Relaxed structures: P31c Si3N4(10-10) on P21/c Ba3P14(010)

3 cells of Si3N4(10-10) on 2 of Ba3P14(010), with [1-213] along [101]; the film is strained by +4.5% and −4.2% in the plane and +0.2% along its normal. The learned potential PET-MAD placed the film on the substrate, for up to three pairs of terminations. DFT then relaxed up to 6 Å on each side of the interface, with the rest of the substrate held and the rest of the film rigid, and the same atoms of each slab alone.

The interface (18 Ba, 144 N, 84 P and 108 Si atoms), relaxed in r2SCAN+rVV10:
354
Lattice="-0.0787 9.9853 0 -13.0729 0 0 0 0 53.76" pbc="T T F"
P -8.81 3.497 6.652
P -2.274 3.497 6.652
P -7.319 2.147 7.537
P -0.783 2.147 7.537
P -8.54 0.358 7.884
P -2.003 0.358 7.884
P -10.328 3.337 8.143
P -3.791 3.337 8.143
Ba -8.1 5.82 8.664
Ba -1.563 5.82 8.664
P -10.135 1.266 8.979
P -3.598 1.266 8.979
P -7.134 3.013 9.576
P -0.597 3.013 9.576
P -9.216 2.959 10.152
P -2.679 2.959 10.152
Ba -6.538 0.029 10.389
Ba -0.002 0.029 10.389
P -10.553 6.875 10.435
P -4.016 6.875 10.435
P -12.575 6.824 11.141
P -6.038 6.824 11.141
P -9.506 8.584 11.431
P -2.97 8.584 11.431
P -9.251 6.453 12.233
P -2.715 6.453 12.233
Ba -11.731 3.729 12.31
Ba -5.194 3.729 12.31
P -10.969 9.506 12.713
P -4.432 9.506 12.713
P -12.194 7.731 13.117
P -5.657 7.731 13.117
P -7.348 1.393 13.252
P -0.811 1.393 13.252
P -10.655 6.385 13.885
P -4.119 6.385 13.885
P -8.886 2.739 14.02
P -2.35 2.739 14.02
P -7.661 4.513 14.425
P -1.125 4.513 14.425
P -12.484 1.471 14.893
P -5.948 1.471 14.893
Ba -8.516 8.749 14.857
Ba -1.979 8.749 14.857
P -12.752 3.589 15.714
P -6.215 3.589 15.714
P -9.248 1.83 15.99
P -2.711 1.83 15.99
P -7.223 1.869 16.709
P -0.686 1.869 16.709
Ba -9.844 4.993 16.817
Ba -3.308 4.993 16.817
P -12.465 8.117 16.925
P -5.929 8.117 16.925
P -10.44 8.155 17.644
P -3.904 8.155 17.644
P -6.936 6.396 17.92
P -0.4 6.396 17.92
P -7.204 8.515 18.741
P -0.667 8.515 18.741
Ba -11.172 1.236 18.777
Ba -4.636 1.236 18.777
P -12.027 5.472 19.21
P -5.49 5.472 19.21
P -10.802 7.247 19.614
P -4.265 7.247 19.614
P -9.033 3.6 19.749
P -2.496 3.6 19.749
P -12.34 8.593 20.382
P -5.804 8.593 20.382
P -7.494 2.254 20.517
P -0.958 2.254 20.517
P -8.715 0.495 20.942
P -2.223 0.508 20.886
Ba -7.903 6.168 21.271
P -10.442 3.542 21.405
P -3.889 3.556 21.398
Ba -1.411 6.206 21.355
P -10.171 1.424 22.243
P -3.647 1.427 22.225
P -0.558 3.135 22.524
P -7.151 3.202 22.534
P -2.594 3.123 23.221
P -9.932 7.702 23.163
Ba -0.246 9.893 23.193
Ba -6.568 0.133 23.288
P -9.192 3.165 23.253
P -11.898 6.806 23.254
P -3.037 8.117 23.741
P -5.065 7.667 24.476
P -8.739 6.779 24.863
P -9.502 8.875 24.998
Ba -5.021 4.587 25.131
P -12.081 6.688 25.39
P -2.252 8.809 25.61
P -11.552 8.812 25.742
P -10.253 5.54 25.769
P -3.62 0.468 25.939
P -5.564 9.097 26.205
Ba -12.408 3.329 26.757
P -2.894 7.098 26.938
P -5.199 7.103 27.105
Si -7.402 4.345 27.496
Si -2.76 1.558 27.875
Si -11.291 8.639 27.926
Si -10.06 5.657 28.073
N -1.591 0.473 28.435
N -5.936 3.937 28.38
N -10.239 7.329 28.353
N -6.939 1.231 28.501
N -1.644 2.958 28.481
N -2.484 7.681 28.506
N -11.184 4.53 28.586
N -8.423 5.178 28.58
N -12.14 1.712 28.698
N -5.614 6.728 28.736
N -12.776 8.466 28.693
N -10.27 9.796 28.717
N -4.116 1.854 28.764
Si -5.778 2.276 28.947
Si -1.346 8.878 28.895
N -3.421 5.218 28.974
N -7.739 8.607 28.992
Si -0.616 1.704 29.231
Si -5.081 5.149 29.268
Si -9.357 8.451 29.318
Si -7.056 0.117 29.741
Si -10.988 1 29.696
Si -2.287 4.116 29.665
Si -6.62 7.629 29.808
Si -2.72 6.614 29.86
Si -10.975 3.975 30.188
N -10.2 2.387 30.44
Si -8.298 5.121 30.354
N -1.464 5.518 30.391
Si -3.897 1.798 30.489
Si -12.583 8.458 30.451
N -5.861 9.019 30.487
N -1.204 8.747 30.65
N -5.533 2.14 30.731
N -0.8 1.552 30.943
N -7.713 3.61 30.918
N -9.911 5.236 30.88
N -7.376 6.486 30.904
N -3.313 0.283 30.987
N -2.956 3.158 30.951
N -5.242 4.896 30.963
N -12.098 6.921 30.993
N -9.6 8.118 30.996
N -11.731 9.872 30.955
N -8.143 0.6 31.066
N -3.735 7.274 31.115
N -12.404 4.019 31.178
Si -8.745 2.252 31.376
Si -0.085 5.601 31.428
Si -4.432 8.932 31.412
Si -1.678 0.157 31.501
Si -6.109 3.51 31.521
Si -10.467 6.728 31.52
Si -0.033 2.665 32.02
Si -4.46 5.976 32.046
Si -8.863 9.283 32.041
Si -11.526 0.123 32.64
Si -2.829 3.446 32.637
Si -7.24 6.764 32.618
N -9.896 0.081 33.09
N -12.115 1.713 33.062
N -8.849 2.607 33.098
N -1.19 3.43 33.051
N -3.438 5.029 33.058
N -0.224 5.975 33.125
N -5.596 6.765 33.052
N -7.82 8.354 33.057
N -4.548 9.269 33.12
N -1.8 0.124 33.216
N -6.191 3.473 33.23
N -10.588 6.763 33.239
N -3.716 2.22 33.543
N -8.1 5.548 33.543
N -12.484 8.877 33.543
Si -3.4 0.509 33.795
Si -7.784 3.838 33.795
Si -12.168 7.166 33.795
Si -9.368 1.315 34.154
Si -0.679 4.644 34.154
Si -5.063 7.972 34.154
Si -5.021 2.986 34.389
Si -9.405 6.314 34.389
Si -0.716 9.642 34.389
Si -12.128 2.17 34.739
Si -3.439 5.499 34.739
Si -7.823 8.827 34.739
N -8.06 0.551 34.998
N -12.444 3.88 34.998
N -3.755 7.208 34.998
N -10.539 1.789 35.326
N -1.85 5.117 35.326
N -6.234 8.446 35.326
N -0.171 0.996 35.397
N -4.555 4.325 35.397
N -8.939 7.653 35.397
N -3.414 0.02 35.481
N -5.555 1.768 35.499
N -7.798 3.348 35.481
N -9.938 5.097 35.499
N -12.181 6.677 35.481
N -1.249 8.425 35.499
Si -7.201 1.759 35.918
Si -11.585 5.088 35.918
Si -2.896 8.416 35.918
Si -4.41 0.973 36.516
Si -8.794 4.301 36.516
Si -0.105 7.63 36.516
Si -0.013 0.62 37.074
Si -10.396 1.757 37.053
Si -4.397 3.949 37.074
Si -1.707 5.085 37.053
Si -8.781 7.277 37.074
Si -6.09 8.414 37.053
N -3.67 2.353 37.304
N -8.054 5.682 37.304
N -12.438 9.01 37.304
N -9.825 0.239 37.647
N -7.343 1.495 37.628
N -12.018 1.901 37.609
N -9.533 3.166 37.63
N -1.136 3.568 37.647
N -11.727 4.823 37.628
N -3.329 5.229 37.609
N -0.844 6.495 37.63
N -5.52 6.896 37.647
N -3.038 8.152 37.628
N -7.713 8.558 37.609
N -5.228 9.823 37.63
N -1.485 0.688 37.965
N -5.868 4.016 37.965
N -10.252 7.345 37.965
Si -8.205 0.088 38.211
Si -2.199 2.287 38.195
Si -12.589 3.417 38.211
Si -6.582 5.616 38.195
Si -3.9 6.745 38.211
Si -10.966 8.944 38.195
Si -6.602 2.628 38.743
Si -10.986 5.957 38.743
Si -2.297 9.285 38.743
Si -5.005 0.092 39.341
Si -9.389 3.42 39.341
Si -0.699 6.749 39.341
N -3.358 0.1 39.76
N -5.597 1.683 39.775
N -7.742 3.429 39.76
N -9.981 5.011 39.775
N -12.126 6.757 39.76
N -1.292 8.34 39.775
N -8.344 0.126 39.937
N -2.362 2.656 39.874
N -12.728 3.454 39.937
N -6.746 5.984 39.874
N -4.039 6.783 39.937
N -11.129 9.313 39.874
N -10.252 2.22 40.266
N -1.563 5.548 40.266
N -5.947 8.877 40.266
Si -9.936 0.509 40.517
Si -1.247 3.838 40.517
Si -5.631 7.166 40.517
Si -2.832 1.315 40.876
Si -7.216 4.644 40.876
Si -11.6 7.972 40.876
Si -11.558 2.986 41.112
Si -2.869 6.314 41.112
Si -7.253 9.642 41.112
Si -5.592 2.17 41.462
Si -9.976 5.499 41.462
Si -1.287 8.827 41.462
N -1.523 0.551 41.721
N -5.907 3.88 41.721
N -10.291 7.208 41.721
N -4.003 1.789 42.049
N -8.386 5.117 42.049
N -12.77 8.446 42.049
N -6.707 0.996 42.119
N -11.091 4.325 42.119
N -2.402 7.653 42.119
N -9.93 0.048 42.194
N -12.083 1.761 42.18
N -1.24 3.377 42.194
N -3.393 5.09 42.18
N -5.624 6.705 42.194
N -7.777 8.418 42.18
Si -0.648 1.789 42.608
Si -5.032 5.117 42.608
Si -9.416 8.446 42.608
Si -10.942 1.002 43.219
Si -2.253 4.331 43.219
Si -6.637 7.659 43.219
Si -3.917 1.864 43.75
Si -8.301 5.193 43.75
Si -12.685 8.521 43.75
Si -6.566 0.616 43.851
Si -10.95 3.945 43.851
Si -2.261 7.273 43.851
N -10.274 2.3 44.158
N -1.585 5.628 44.158
N -5.969 8.957 44.158
N -0.786 1.528 44.294
N -5.555 1.999 44.271
N -3.022 3.223 44.289
N -5.17 4.857 44.294
N -9.939 5.327 44.271
N -7.406 6.551 44.289
N -9.553 8.185 44.294
N -1.25 8.656 44.271
N -11.79 9.88 44.289
N -3.373 0.512 44.602
N -7.757 3.841 44.602
N -12.141 7.169 44.602
Si -1.743 0.183 44.776
N -7.971 0.664 44.822
Si -6.127 3.511 44.776
N -12.355 3.992 44.822
Si -10.51 6.84 44.776
N -3.666 7.321 44.822
Si -9.239 1.772 45.532
Si -0.056 2.602 45.482
Si -0.549 5.101 45.532
Si -4.44 5.93 45.482
Si -4.933 8.429 45.532
Si -8.824 9.259 45.482
Si -11.452 0.132 45.969
Si -2.763 3.461 45.969
Si -7.147 6.789 45.969
N -9.857 0.27 46.295
N -1.168 3.599 46.295
N -5.552 6.927 46.295
Si -3.656 0.617 46.395
Si -8.04 3.945 46.395
Si -12.424 7.273 46.395
N -1.94 0.235 46.583
N -12.442 1.448 46.599
N -6.324 3.564 46.583
N -3.753 4.777 46.599
N -10.708 6.892 46.583
N -8.137 8.105 46.599
N -9.164 2.864 46.77
N -0.475 6.192 46.77
N -4.859 9.521 46.77
N -3.716 2.283 46.891
N -8.1 5.611 46.891
N -12.483 8.94 46.891
Si -0.41 0.218 47.118
Si -4.794 3.547 47.118
Si -9.178 6.875 47.118

The strained slab of P31c Si3N4(10-10) alone (144 N and 108 Si atoms), relaxed in r2SCAN+rVV10:
252
Lattice="-0.0787 9.9853 0 -13.0729 0 0 0 0 32" pbc="T T F"
Si -2.574 1.948 6.512
Si -6.958 5.277 6.512
Si -11.342 8.605 6.512
N -1.497 0.693 6.733
N -5.88 4.022 6.733
N -10.264 7.35 6.733
N -6.935 1.278 6.837
N -11.319 4.607 6.836
N -2.63 7.935 6.836
N -4.103 1.966 7.028
N -1.534 3.182 7.024
N -8.487 5.294 7.028
N -5.918 6.511 7.024
N -12.871 8.623 7.028
N -10.302 9.839 7.024
Si -5.808 2.356 7.231
Si -10.192 5.684 7.231
Si -1.503 9.012 7.231
N -12.015 2.012 7.318
N -3.327 5.34 7.318
N -7.711 8.669 7.318
Si -0.536 1.874 7.651
Si -4.92 5.203 7.651
Si -9.304 8.531 7.651
Si -7.006 0.182 8.073
Si -10.901 1.014 8.133
Si -11.39 3.511 8.073
Si -2.212 4.343 8.133
Si -2.7 6.839 8.073
Si -6.596 7.671 8.133
Si -3.89 1.928 8.842
N -10.126 2.408 8.786
Si -8.274 5.256 8.842
N -1.436 5.736 8.786
Si -12.658 8.585 8.842
N -5.82 9.065 8.786
N -5.525 2.267 9.018
N -9.909 5.595 9.018
N -1.22 8.923 9.018
N -3.322 0.417 9.348
N -0.798 1.645 9.336
N -2.944 3.281 9.328
N -7.706 3.746 9.348
N -5.182 4.974 9.336
N -7.327 6.61 9.328
N -12.09 7.074 9.348
N -9.566 8.302 9.336
N -11.712 9.938 9.328
N -8.055 0.709 9.433
N -12.438 4.038 9.433
N -3.749 7.366 9.433
Si -8.712 2.352 9.746
Si -13.095 5.681 9.746
Si -4.406 9.009 9.746
Si -1.69 0.287 9.883
Si -6.073 3.615 9.883
Si -10.457 6.943 9.883
Si -0.028 2.757 10.402
Si -4.411 6.086 10.402
Si -8.796 9.414 10.402
Si -11.496 0.218 11.015
Si -2.807 3.547 11.015
Si -7.191 6.875 11.015
N -9.859 0.186 11.441
N -12.09 1.804 11.429
N -1.17 3.515 11.441
N -3.401 5.132 11.429
N -5.554 6.843 11.441
N -7.785 8.461 11.429
N -8.827 2.704 11.468
N -0.138 6.032 11.468
N -4.521 9.361 11.468
N -1.779 0.225 11.592
N -6.163 3.554 11.592
N -10.547 6.882 11.592
N -3.689 2.316 11.91
N -8.073 5.644 11.91
N -12.457 8.973 11.91
Si -3.373 0.605 12.162
Si -7.757 3.934 12.162
Si -12.141 7.262 12.162
Si -9.341 1.411 12.52
Si -0.652 4.739 12.52
Si -5.036 8.068 12.52
Si -4.994 3.081 12.756
Si -9.378 6.41 12.756
Si -0.689 9.738 12.756
Si -12.101 2.266 13.106
Si -3.412 5.595 13.106
Si -7.796 8.923 13.106
N -8.033 0.647 13.365
N -12.416 3.976 13.365
N -3.727 7.304 13.365
N -10.512 1.885 13.693
N -1.823 5.213 13.693
N -6.207 8.541 13.693
N -3.387 0.116 13.848
N -0.144 1.092 13.763
N -7.77 3.444 13.848
N -4.527 4.421 13.763
N -12.154 6.773 13.848
N -8.911 7.749 13.763
N -5.527 1.864 13.865
N -9.911 5.193 13.865
N -1.222 8.521 13.865
Si -7.173 1.855 14.285
Si -11.557 5.183 14.285
Si -2.868 8.512 14.285
Si -4.383 1.068 14.883
Si -8.767 4.397 14.883
Si -0.078 7.725 14.883
Si -13.059 0.716 15.441
Si -10.368 1.853 15.419
Si -4.37 4.044 15.441
Si -1.679 5.181 15.419
Si -8.754 7.373 15.441
Si -6.063 8.509 15.419
N -3.643 2.449 15.671
N -8.027 5.777 15.671
N -12.41 9.106 15.671
N -9.798 0.335 16.014
N -7.316 1.59 15.995
N -11.991 1.997 15.976
N -9.506 3.262 15.997
N -1.109 3.663 16.014
N -11.7 4.919 15.995
N -3.302 5.325 15.976
N -0.817 6.59 15.997
N -5.492 6.992 16.014
N -3.011 8.247 15.995
N -7.686 8.654 15.976
N -5.201 9.919 15.997
N -1.457 0.783 16.332
N -5.841 4.112 16.332
N -10.225 7.44 16.332
Si -8.178 0.184 16.578
Si -2.171 2.383 16.561
Si -12.562 3.513 16.578
Si -6.555 5.712 16.561
Si -3.873 6.841 16.578
Si -10.939 9.04 16.561
Si -6.575 2.724 17.109
Si -10.958 6.052 17.109
Si -2.269 9.381 17.109
Si -4.978 0.188 17.708
Si -9.361 3.516 17.708
Si -0.672 6.845 17.708
N -3.331 0.196 18.126
N -5.57 1.779 18.141
N -7.715 3.525 18.126
N -9.954 5.107 18.141
N -12.098 6.853 18.126
N -1.265 8.435 18.141
N -2.334 2.752 18.241
N -6.718 6.08 18.241
N -11.102 9.408 18.241
N -8.317 0.222 18.304
N -12.701 3.55 18.304
N -4.012 6.878 18.304
N -10.225 2.316 18.632
N -1.536 5.644 18.632
N -5.92 8.973 18.632
Si -9.909 0.605 18.884
Si -1.22 3.934 18.884
Si -5.604 7.262 18.884
Si -2.805 1.411 19.243
Si -7.189 4.739 19.243
Si -11.572 8.068 19.243
Si -11.531 3.081 19.478
Si -2.842 6.41 19.478
Si -7.226 9.738 19.478
Si -5.565 2.266 19.828
Si -9.949 5.595 19.828
Si -1.26 8.923 19.828
N -1.496 0.647 20.087
N -5.88 3.976 20.087
N -10.264 7.304 20.087
N -3.975 1.885 20.415
N -8.359 5.213 20.415
N -12.743 8.541 20.415
N -6.68 1.092 20.485
N -12.055 1.857 20.547
N -11.064 4.421 20.485
N -3.366 5.186 20.547
N -2.375 7.749 20.485
N -7.75 8.514 20.547
N -9.902 0.144 20.561
N -1.213 3.473 20.561
N -5.597 6.801 20.561
Si -0.621 1.885 20.974
Si -5.005 5.213 20.974
Si -9.389 8.541 20.974
Si -10.915 1.098 21.585
Si -2.226 4.426 21.585
Si -6.61 7.755 21.585
Si -3.89 1.96 22.116
Si -8.274 5.288 22.116
Si -12.658 8.617 22.116
Si -6.539 0.712 22.218
Si -10.923 4.041 22.218
Si -2.234 7.369 22.218
N -10.247 2.396 22.525
N -1.558 5.724 22.525
N -5.942 9.053 22.525
N -5.528 2.095 22.637
N -9.912 5.423 22.637
N -1.223 8.752 22.637
N -0.758 1.624 22.66
N -2.995 3.319 22.655
N -5.142 4.953 22.66
N -7.379 6.647 22.655
N -9.526 8.281 22.66
N -11.763 9.976 22.655
N -3.346 0.608 22.969
N -7.73 3.937 22.969
N -12.114 7.265 22.969
Si -1.716 0.279 23.143
Si -6.099 3.607 23.143
Si -10.483 6.936 23.143
N -7.944 0.76 23.188
N -12.328 4.088 23.188
N -3.639 7.417 23.188
Si -0.029 2.698 23.848
Si -4.413 6.026 23.848
Si -8.797 9.355 23.848
Si -9.211 1.868 23.899
Si -0.522 5.197 23.899
Si -4.906 8.525 23.899
Si -11.425 0.228 24.336
Si -2.736 3.557 24.336
Si -7.12 6.885 24.336
N -9.83 0.366 24.661
N -1.141 3.695 24.661
N -5.524 7.023 24.661
Si -3.629 0.712 24.762
Si -8.013 4.041 24.762
Si -12.397 7.369 24.762
N -1.913 0.331 24.95
N -6.297 3.659 24.95
N -10.681 6.988 24.95
N -12.415 1.544 24.966
N -3.726 4.872 24.966
N -8.11 8.201 24.966
N -9.137 2.96 25.136
N -0.448 6.288 25.136
N -4.832 9.617 25.136
N -3.689 2.378 25.258
N -8.072 5.707 25.258
N -12.456 9.035 25.258
Si -0.383 0.314 25.484
Si -4.766 3.642 25.484
Si -9.15 6.971 25.484

The interface (18 Ba, 144 N, 84 P and 108 Si atoms), relaxed in r2SCAN+rVV10:
354
Lattice="-0.0787 9.9853 0 -13.0729 0 0 0 0 56" pbc="T T F"
P -8.81 3.497 7.515
P -2.274 3.497 7.515
P -7.319 2.147 8.399
P -0.783 2.147 8.399
P -8.54 0.358 8.746
P -2.003 0.358 8.746
P -10.328 3.337 9.005
P -3.791 3.337 9.005
Ba -8.1 5.82 9.526
Ba -1.563 5.82 9.526
P -10.135 1.266 9.841
P -3.598 1.266 9.841
P -7.134 3.013 10.439
P -0.597 3.013 10.439
P -9.216 2.959 11.014
P -2.679 2.959 11.014
Ba -6.538 0.029 11.251
Ba -0.002 0.029 11.251
P -10.553 6.875 11.297
P -4.016 6.875 11.297
P -12.575 6.824 12.003
P -6.038 6.824 12.003
P -9.506 8.584 12.293
P -2.97 8.584 12.293
P -9.251 6.453 13.095
P -2.715 6.453 13.095
Ba -11.731 3.729 13.172
Ba -5.194 3.729 13.172
P -10.969 9.506 13.575
P -4.432 9.506 13.575
P -12.194 7.731 13.979
P -5.657 7.731 13.979
P -7.348 1.393 14.114
P -0.811 1.393 14.114
P -10.655 6.385 14.747
P -4.119 6.385 14.747
P -8.886 2.739 14.883
P -2.35 2.739 14.883
P -7.661 4.513 15.287
P -1.125 4.513 15.287
Ba -8.516 8.749 15.719
Ba -1.979 8.749 15.719
P -12.484 1.471 15.756
P -5.948 1.471 15.756
P -12.752 3.589 16.576
P -6.215 3.589 16.576
P -9.248 1.83 16.852
P -2.711 1.83 16.852
P -7.223 1.869 17.572
P -0.686 1.869 17.572
Ba -9.844 4.993 17.679
Ba -3.308 4.993 17.679
P -12.465 8.117 17.787
P -5.929 8.117 17.787
P -10.44 8.155 18.507
P -3.904 8.155 18.507
P -6.936 6.396 18.782
P -0.4 6.396 18.782
Ba -11.172 1.236 19.639
Ba -4.636 1.236 19.639
P -7.204 8.515 19.603
P -0.667 8.515 19.603
P -12.027 5.472 20.072
P -5.49 5.472 20.072
P -10.802 7.247 20.476
P -4.265 7.247 20.476
P -9.033 3.6 20.611
P -2.496 3.6 20.611
P -12.34 8.593 21.244
P -5.804 8.593 21.244
P -7.494 2.254 21.38
P -0.958 2.254 21.38
P -2.078 0.444 21.862
P -8.799 0.536 21.868
Ba -8.042 6.271 22.12
P -3.926 3.483 22.238
Ba -1.376 6.295 22.184
P -10.424 3.607 22.274
P -3.611 1.349 23.041
P -10.213 1.524 23.182
P -7.144 3.235 23.315
P -0.586 3.134 23.399
P -4.242 6.626 23.613
P -2.623 3.106 24.046
Ba -6.512 0.099 24.062
P -9.144 3.263 24.121
P -10.593 8.207 24.281
P -2.971 8.123 24.643
P -6.155 6.826 24.65
P -2.881 6.057 25.225
P -12.574 7.773 25.161
P -9.179 7.025 25.577
Ba -0.965 0.53 25.663
Ba -5.243 3.895 25.816
P -9.35 9.203 25.838
P -4.181 9.293 26.007
Ba -0.537 4.635 26.478
P -5.701 7.88 26.464
P -10.661 6.188 26.966
P -11.937 7.918 27.222
P -10.85 9.799 27.35
N -6.323 0.426 27.872
N -10.34 3.225 27.934
P -5.035 6.318 27.867
N -1.545 6.652 27.92
N -12.986 2.054 28.069
N -8.255 8.275 28.18
N -5.138 2.845 28.297
N -1.208 9.513 28.306
N -9.723 5.937 28.412
N -2.775 4.304 28.626
Si -0.757 7.938 28.609
Si -11.684 2.765 28.745
Si -2.887 6.057 28.687
Si -5.299 1.312 28.788
Si -9.556 4.33 28.846
Si -7.375 9.482 28.759
Si -0.434 0.783 29.147
Si -4.39 3.912 29.331
Si -8.95 7.268 29.27
Si -10.642 9.743 29.749
Si -6.107 6.443 29.829
Si -2 3.385 29.965
N -7.797 6.422 30.233
N -0.251 7.438 30.239
N -12.279 9.965 30.181
N -4.673 0.683 30.28
N -1.357 1.724 30.27
N -8.907 3.912 30.336
N -5.527 4.867 30.291
N -10.074 8.156 30.262
N -11.552 3.062 30.439
N -2.841 6.47 30.416
N -7.273 9.673 30.469
N -9.631 0.986 30.651
N -3.523 3.204 30.651
N -0.88 4.477 30.714
N -5.346 7.691 30.817
Si -9.966 2.669 31.038
Si -1.23 6.193 30.97
Si -5.678 9.37 31.048
Si -12.788 8.706 31.296
Si -8.349 5.256 31.368
Si -4.091 1.872 31.457
Si -8.378 0.2 31.585
Si -12.757 3.593 31.586
Si -4.008 6.902 31.596
Si -1.319 1.126 31.916
Si -5.577 4.374 31.966
Si -10.073 7.713 31.951
N -9.699 5.998 32.191
N -1.019 9.416 32.192
N -5.387 2.661 32.292
N -7.208 4.752 32.532
N -11.655 8.126 32.514
N -2.905 1.337 32.565
N -0.204 2.285 32.595
N -4.506 5.579 32.624
N -8.958 8.887 32.605
N -7.863 1.421 32.706
N -9.96 3.189 32.697
N -12.196 4.782 32.718
N -1.217 6.598 32.672
N -3.498 8.123 32.722
N -5.652 9.871 32.712
Si -10.559 4.792 33.131
Si -1.851 8.174 33.117
Si -6.224 1.451 33.156
Si -8.973 2.243 33.742
Si -0.286 5.591 33.719
Si -4.651 8.905 33.737
Si -2.991 1.47 34.267
Si -0.301 2.607 34.288
Si -7.375 4.799 34.267
Si -4.685 5.935 34.288
Si -11.759 8.127 34.267
Si -9.069 9.264 34.288
N -9.717 0.874 34.518
N -1.028 4.202 34.518
N -5.412 7.531 34.518
N -3.854 0.061 34.844
N -1.369 1.326 34.823
N -6.044 1.732 34.842
N -8.238 3.389 34.844
N -5.753 4.654 34.823
N -10.428 5.061 34.842
N -12.622 6.718 34.844
N -10.136 7.983 34.823
N -1.739 8.389 34.842
N -3.562 2.988 34.861
N -7.946 6.316 34.861
N -12.33 9.645 34.861
N -11.902 2.539 35.179
N -3.213 5.868 35.179
N -7.597 9.196 35.179
Si -11.188 0.94 35.408
Si -5.182 3.139 35.425
Si -2.499 4.268 35.408
Si -9.565 6.467 35.425
Si -6.883 7.596 35.408
Si -0.876 9.795 35.425
Si -6.785 0.599 35.956
Si -11.169 3.927 35.956
Si -2.48 7.256 35.956
Si -8.382 3.135 36.555
Si -12.766 6.463 36.555
Si -4.077 9.792 36.555
N -7.79 1.544 36.988
N -10.029 3.127 36.974
N -12.174 4.873 36.988
N -1.34 6.455 36.974
N -3.485 8.201 36.988
N -5.724 9.784 36.974
N -11.025 0.571 37.088
N -2.336 3.9 37.088
N -6.72 7.228 37.088
N -5.043 3.101 37.151
N -9.427 6.43 37.151
N -0.738 9.758 37.151
N -3.134 1.007 37.48
N -7.518 4.335 37.48
N -11.902 7.664 37.48
Si -3.45 2.718 37.731
Si -7.834 6.046 37.731
Si -12.218 9.374 37.731
Si -10.555 1.912 38.09
Si -1.866 5.24 38.09
Si -6.25 8.569 38.09
Si -1.829 0.241 38.325
Si -6.213 3.57 38.325
Si -10.597 6.898 38.325
Si -7.795 1.057 38.675
Si -12.179 4.385 38.675
Si -3.49 7.714 38.675
N -11.864 2.675 38.935
N -3.175 6.004 38.935
N -7.558 9.332 38.935
N -9.384 1.438 39.263
N -6.68 2.231 39.333
N -0.695 4.767 39.263
N -11.063 5.559 39.333
N -5.079 8.095 39.263
N -2.374 8.887 39.333
N -1.296 1.459 39.435
N -3.437 3.207 39.417
N -5.68 4.787 39.435
N -7.821 6.535 39.417
N -10.064 8.116 39.435
N -12.204 9.864 39.417
Si -12.723 1.468 39.854
Si -4.034 4.796 39.854
Si -8.418 8.125 39.854
Si -2.44 2.254 40.452
Si -6.824 5.583 40.452
Si -11.208 8.911 40.452
Si -9.528 1.47 40.989
Si -6.837 2.607 41.01
Si -0.839 4.799 40.989
Si -11.221 5.935 41.01
Si -5.222 8.127 40.989
Si -2.532 9.264 41.01
N -3.18 0.874 41.241
N -7.564 4.202 41.241
N -11.948 7.531 41.241
N -7.905 1.326 41.546
N -12.289 4.654 41.546
N -3.6 7.983 41.546
N -10.39 0.061 41.566
N -12.58 1.732 41.564
N -10.098 2.988 41.583
N -1.701 3.389 41.566
N -3.891 5.061 41.564
N -1.409 6.316 41.583
N -6.085 6.718 41.566
N -8.275 8.389 41.564
N -5.793 9.645 41.583
N -5.366 2.539 41.901
N -9.75 5.868 41.901
N -1.061 9.196 41.901
Si -4.652 0.94 42.131
Si -11.718 3.139 42.147
Si -9.036 4.268 42.131
Si -3.029 6.467 42.147
Si -0.347 7.596 42.131
Si -7.413 9.795 42.147
Si -0.249 0.599 42.679
Si -4.633 3.927 42.679
Si -9.016 7.256 42.679
Si -1.793 3.123 43.287
Si -6.176 6.452 43.287
Si -10.56 9.78 43.287
N -1.208 1.532 43.749
N -3.456 3.121 43.667
N -5.592 4.86 43.749
N -7.84 6.45 43.667
N -9.975 8.189 43.749
N -12.224 9.778 43.667
N -4.525 0.565 43.79
N -8.909 3.894 43.79
N -0.22 7.222 43.79
N -11.627 3.083 43.875
N -2.938 6.412 43.875
N -7.322 9.74 43.875
N -9.604 0.994 44.197
N -0.915 4.323 44.197
N -5.299 7.651 44.197
Si -10.024 2.668 44.371
Si -1.335 5.997 44.371
Si -5.719 9.325 44.371
Si -4.006 1.909 44.751
Si -8.389 5.237 44.751
Si -12.773 8.566 44.751
Si -8.299 0.309 45.181
Si -12.683 3.638 45.181
Si -3.994 6.966 45.181
Si -1.229 1.064 45.44
Si -5.613 4.393 45.44
Si -9.997 7.721 45.44
N -5.24 2.678 45.712
N -9.624 6.007 45.712
N -0.935 9.335 45.712
N -2.86 1.387 45.904
N -7.244 4.715 45.904
N -11.628 8.044 45.904
N -10.153 3.03 46
N -1.464 6.358 46
N -5.848 9.686 46
N -0.297 2.362 46.213
N -4.681 5.69 46.213
N -9.065 9.019 46.213
N -7.712 1.577 46.336
N -12.096 4.905 46.336
N -3.407 8.234 46.336
Si -6 1.318 46.575
Si -10.383 4.646 46.575
Si -1.694 7.975 46.575
Si -9.125 2.36 47.219
Si -0.436 5.688 47.219
Si -4.82 9.016 47.219
Si -3.24 1.428 47.576
Si -7.624 4.756 47.576
Si -12.008 8.085 47.576
Si -1.011 2.926 47.73
Si -5.395 6.254 47.73
Si -9.779 9.583 47.73
N -4.765 0.793 47.877
N -9.149 4.121 47.877
N -0.46 7.45 47.877
N -9.708 1.155 48.173
N -1.019 4.483 48.173
N -5.403 7.811 48.173
N -1.968 1.795 48.493
N -6.352 5.123 48.493
N -10.736 8.452 48.493
